Relaxed crystal structures

GdNiO2 (C2/m), relaxed in HSE06:
{"group": "C2/m", "cell": {"a": 6.261, "b": 3.655, "c": 5.934, "beta": 108.38}, "sites": [["Gd", "2a", 0, 0, 0], ["Ni", "2d", 0, 0.5, 0.5], ["O", "4i", 0.3879, 0, 0.1799]]}

Gd7Ni8SbO16 (P-1), relaxed in r2SCAN:
{"group": "P-1", "cell": {"a": 7.072, "b": 9.361, "c": 9.394, "alpha": 102.01, "beta": 110.16, "gamma": 109.84}, "sites": [["Gd", "1a", 0, 0, 0], ["Gd", "2i", 0.0001, 0.2503, 0.7503], ["Gd", "2i", 0.4905, 0.6325, 0.8822], ["Gd", "2i", 0.4926, 0.1321, 0.3818], ["Ni", "1d", 0.5, 0, 0], ["Ni", "1h", 0.5, 0.5, 0.5], ["Ni", "2i", 0.0088, 0.8773, 0.6264], ["Ni", "2i", 0.0104, 0.3761, 0.1239], ["Ni", "2i", 0.4998, 0.2499, 0.75], ["Sb", "1g", 0, 0.5, 0.5], ["O", "2i", 0.1013, 0.5207, 0.7706], ["O", "2i", 0.1035, 0.0194, 0.2689], ["O", "2i", 0.1191, 0.7722, 0.5212], ["O", "2i", 0.1213, 0.2705, 0.0201], ["O", "2i", 0.3892, 0.1002, 0.1085], ["O", "2i", 0.3892, 0.3589, 0.8509], ["O", "2i", 0.3887, 0.6008, 0.6089], ["O", "2i", 0.389, 0.858, 0.3514]]}

Gd7Ni8AlO16 (P-1), relaxed in HSE06:
{"group": "P-1", "cell": {"a": 6.93, "b": 9.228, "c": 9.304, "alpha": 99.58, "beta": 111.38, "gamma": 110.78}, "sites": [["Gd", "1a", 0, 0, 0], ["Gd", "2i", 0.0006, 0.7449, 0.2526], ["Gd", "2i", 0.4826, 0.8661, 0.6218], ["Gd", "2i", 0.4935, 0.6145, 0.8578], ["Ni", "1d", 0.5, 0, 0], ["Ni", "1h", 0.5, 0.5, 0.5], ["Ni", "2i", 0.0057, 0.3733, 0.1438], ["Ni", "2i", 0.0171, 0.1444, 0.3755], ["Ni", "2i", 0.4997, 0.7519, 0.246], ["Al", "1g", 0, 0.5, 0.5], ["O", "2i", 0.0789, 0.7332, 0.5211], ["O", "2i", 0.0876, 0.5231, 0.7325], ["O", "2i", 0.1024, 0.2736, 0.0198], ["O", "2i", 0.1126, 0.0207, 0.2731], ["O", "2i", 0.3412, 0.5812, 0.5786], ["O", "2i", 0.3942, 0.3529, 0.8639], ["O", "2i", 0.3972, 0.8581, 0.3578], ["O", "2i", 0.3999, 0.1123, 0.1091]]}

Gd7Ni8AlO16 (P-1), relaxed in r2SCAN:
{"group": "P-1", "cell": {"a": 6.864, "b": 9.164, "c": 9.288, "alpha": 99.91, "beta": 111.08, "gamma": 110.23}, "sites": [["Gd", "1a", 0, 0, 0], ["Gd", "2i", 0.0022, 0.7425, 0.2515], ["Gd", "2i", 0.4727, 0.8737, 0.6285], ["Gd", "2i", 0.4976, 0.3918, 0.1488], ["Ni", "1d", 0.5, 0, 0], ["Ni", "1h", 0.5, 0.5, 0.5], ["Ni", "2i", 0.0038, 0.6304, 0.8567], ["Ni", "2i", 0.0263, 0.1445, 0.3764], ["Ni", "2i", 0.4979, 0.2483, 0.7541], ["Al", "1g", 0, 0.5, 0.5], ["O", "2i", 0.0689, 0.7314, 0.5203], ["O", "2i", 0.0923, 0.525, 0.7309], ["O", "2i", 0.0929, 0.2725, 0.0177], ["O", "2i", 0.1204, 0.0198, 0.2729], ["O", "2i", 0.3395, 0.5839, 0.5748], ["O", "2i", 0.3925, 0.3502, 0.8685], ["O", "2i", 0.4005, 0.8538, 0.3628], ["O", "2i", 0.4011, 0.1168, 0.1062]]}

Gd7Ni8TiO16 (P-1), relaxed in HSE06:
{"group": "P-1", "cell": {"a": 6.945, "b": 9.219, "c": 9.244, "alpha": 65.33, "beta": 68.33, "gamma": 68.64}, "sites": [["Gd", "1a", 0, 0, 0], ["Gd", "2i", 0.1361, 0.8705, 0.3786], ["Gd", "2i", 0.2463, 0.7454, 0.7507], ["Gd", "2i", 0.3794, 0.6204, 0.132], ["Ni", "1d", 0.5, 0, 0], ["Ni", "1g", 0, 0.5, 0.5], ["Ni", "2i", 0.1209, 0.3671, 0.7984], ["Ni", "2i", 0.2341, 0.2718, 0.3061], ["Ni", "2i", 0.2979, 0.1934, 0.6056], ["Ti", "1h", 0.5, 0.5, 0.5], ["O", "2i", 0.0409, 0.1456, 0.3592], ["O", "2i", 0.0904, 0.7252, 0.0229], ["O", "2i", 0.1576, 0.0218, 0.725], ["O", "2i", 0.2424, 0.5877, 0.4123], ["O", "2i", 0.294, 0.893, 0.1071], ["O", "2i", 0.3398, 0.477, 0.7327], ["O", "2i", 0.4487, 0.7345, 0.4818], ["O", "2i", 0.4624, 0.3562, 0.1451]]}

Gd7LuNi8O16 (P-1), relaxed in HSE06:
{"group": "P-1", "cell": {"a": 7.02, "b": 9.324, "c": 9.463, "alpha": 100.43, "beta": 111.17, "gamma": 109.87}, "sites": [["Gd", "1a", 0, 0, 0], ["Gd", "2i", 0, 0.2513, 0.7494], ["Gd", "2i", 0.4909, 0.8771, 0.6279], ["Gd", "2i", 0.497, 0.3805, 0.1317], ["Lu", "1g", 0, 0.5, 0.5], ["Ni", "1d", 0.5, 0, 0], ["Ni", "1h", 0.5, 0.5, 0.5], ["Ni", "2i", 0.0015, 0.6254, 0.8709], ["Ni", "2i", 0.0092, 0.1289, 0.3758], ["Ni", "2i", 0.4999, 0.2497, 0.7503], ["O", "2i", 0.0953, 0.762, 0.5173], ["O", "2i", 0.1021, 0.2704, 0.0171], ["O", "2i", 0.1076, 0.5211, 0.7608], ["O", "2i", 0.1139, 0.0204, 0.2687], ["O", "2i", 0.3817, 0.6025, 0.5998], ["O", "2i", 0.3933, 0.3532, 0.8603], ["O", "2i", 0.3942, 0.1086, 0.1061], ["O", "2i", 0.3937, 0.8538, 0.3598]]}

CaGd7Ni8O16 (P-1), relaxed in HSE06:
{"group": "P-1", "cell": {"a": 7.046, "b": 9.316, "c": 9.539, "alpha": 100.15, "beta": 111.57, "gamma": 109.92}, "sites": [["Ca", "1a", 0, 0, 0], ["Gd", "1g", 0, 0.5, 0.5], ["Gd", "2i", 0.0005, 0.7513, 0.2481], ["Gd", "2i", 0.4965, 0.1227, 0.3713], ["Gd", "2i", 0.4957, 0.3717, 0.1233], ["Ni", "1d", 0.5, 0, 0], ["Ni", "1h", 0.5, 0.5, 0.5], ["Ni", "2i", 0.001, 0.3774, 0.1243], ["Ni", "2i", 0.0037, 0.125, 0.3788], ["Ni", "2i", 0.5, 0.2505, 0.75], ["O", "2i", 0.1051, 0.7702, 0.5171], ["O", "2i", 0.1061, 0.5214, 0.7668], ["O", "2i", 0.1082, 0.2766, 0.0168], ["O", "2i", 0.1103, 0.0206, 0.2743], ["O", "2i", 0.3941, 0.3542, 0.8573], ["O", "2i", 0.394, 0.6038, 0.6071], ["O", "2i", 0.3949, 0.8533, 0.358], ["O", "2i", 0.4028, 0.1073, 0.1111]]}

LaGd7Ni8O16 (P-1), relaxed in HSE06:
{"group": "P-1", "cell": {"a": 6.97, "b": 9.359, "c": 9.625, "alpha": 100.63, "beta": 111.06, "gamma": 108.54}, "sites": [["La", "1a", 0, 0, 0], ["Gd", "1g", 0, 0.5, 0.5], ["Gd", "2i", 0, 0.2514, 0.7489], ["Gd", "2i", 0.4953, 0.8738, 0.6223], ["Gd", "2i", 0.496, 0.622, 0.8734], ["Ni", "1d", 0.5, 0, 0], ["Ni", "1h", 0.5, 0.5, 0.5], ["Ni", "2i", 0.0035, 0.3799, 0.1243], ["Ni", "2i", 0.0058, 0.1245, 0.3813], ["Ni", "2i", 0.4998, 0.2499, 0.75], ["O", "2i", 0.1013, 0.767, 0.5135], ["O", "2i", 0.102, 0.5182, 0.7633], ["O", "2i", 0.1109, 0.0177, 0.2731], ["O", "2i", 0.1106, 0.2777, 0.0138], ["O", "2i", 0.3948, 0.6055, 0.6095], ["O", "2i", 0.396, 0.3559, 0.8604], ["O", "2i", 0.3961, 0.856, 0.3602], ["O", "2i", 0.4111, 0.1131, 0.117]]}
